Relaxed surfaces of SbVO4 (I41/a)

Miller indices refer to the conventional cell with roughly a = 5.0 Å, c = 11.3 Å. A slab's termination, or an adsorbate's site, needn't be the most stable one. Unless it was free, the lattice is the bulk crystal's, which may come from another functional.

A (101) slab (24 O, 6 Sb and 6 V atoms), relaxed in r2SCAN with the first 12 atoms held:
36
Lattice="5.0472 0 0 -2.5236 6.1909 0 0 0 27.2344" pbc="T T F"
Sb 1.262 5.424 11.889
O 2.536 1.293 11.992
O 0.517 3.158 12.246
O 3.04 4.09 12.662
V 1.262 1.814 13.041
O -0.012 0.686 13.353
O 0.012 5.524 13.881
V -1.262 4.395 14.193
O 2.007 2.12 14.573
O -0.517 3.051 14.989
O 2.511 4.916 15.242
Sb 3.785 0.785 15.346
O 1.947 3.122 7.153
Sb 3.783 1.099 7.456
O 0.493 5.358 7.692
O 0.421 0.094 8.007
V 1.055 3.837 8.285
O -0.359 2.765 8.561
O 2.683 1.268 9.188
V 1.312 0.161 9.478
O 2.022 3.976 9.787
O -0.531 4.945 10.281
O 0.205 0.726 10.567
Sb 3.67 2.97 10.583
Sb 1.377 3.24 16.651
O -0.205 5.484 16.667
O 0.531 1.264 16.954
O 3.025 2.234 17.447
V -1.312 6.049 17.756
O 2.364 4.941 18.046
O 0.359 3.444 18.673
V 3.993 2.373 18.95
O -0.421 6.116 19.227
O 4.554 0.851 19.542
Sb 1.265 5.11 19.779
O 3.1 3.088 20.081

A (100) slab (40 O, 10 Sb and 10 V atoms), relaxed in r2SCAN with the first 20 atoms held:
60
Lattice="5.0472 0 0 0 11.3064 0 0 0 27.2029" pbc="T T F"
O 5.035 3.337 11.823
O 2.511 7.97 11.823
O 0.517 0.51 12.327
O 3.04 10.796 12.327
O 2.007 5.143 12.352
O 4.531 6.163 12.352
O 2.536 2.317 12.856
O 0.012 8.99 12.856
V 1.262 1.413 13.601
Sb 3.785 4.24 13.601
Sb 1.262 7.066 13.601
V 3.785 9.893 13.601
O 5.035 2.317 14.347
O 2.511 8.99 14.347
O 2.007 0.51 14.876
O 0.517 5.143 14.851
O 3.04 6.163 14.851
O 4.531 10.796 14.876
O 2.536 3.337 15.38
O 0.012 7.97 15.38
O 4.839 0.521 7.099
O 4.238 9.023 7.45
O 1.856 2.323 7.603
O 4.648 6.33 7.574
O 2.176 10.933 7.82
V 3.836 10.658 7.921
V 0.964 1.245 8.329
Sb 0.562 7.857 8.254
Sb 3.918 4.801 8.568
O 4.774 2.281 9.122
O 4.373 10.85 9.505
O 0.444 5.07 9.789
O 2.975 6.03 9.887
O 1.833 0.825 10.025
O 4.796 7.982 10.102
O 2.54 3.383 10.336
Sb 3.649 1.712 10.76
V 1.244 4.249 11.09
V 3.714 7.043 11.089
Sb 1.378 10.441 11.137
Sb 3.669 0.865 16.066
V 1.334 4.263 16.114
V 3.804 7.057 16.113
Sb 1.398 9.595 16.443
O 2.508 7.924 16.867
O 0.251 3.324 17.1
O 3.214 10.481 17.178
O 2.072 5.276 17.316
O 4.603 6.237 17.414
O 0.675 0.456 17.698
O 0.273 9.025 18.081
Sb 1.129 6.506 18.635
Sb 4.485 3.45 18.949
V 4.083 10.062 18.874
V 1.212 0.648 19.282
O 2.871 0.373 19.383
O 0.399 4.976 19.629
O 3.191 8.984 19.6
O 0.809 2.283 19.753
O 0.208 10.785 20.104
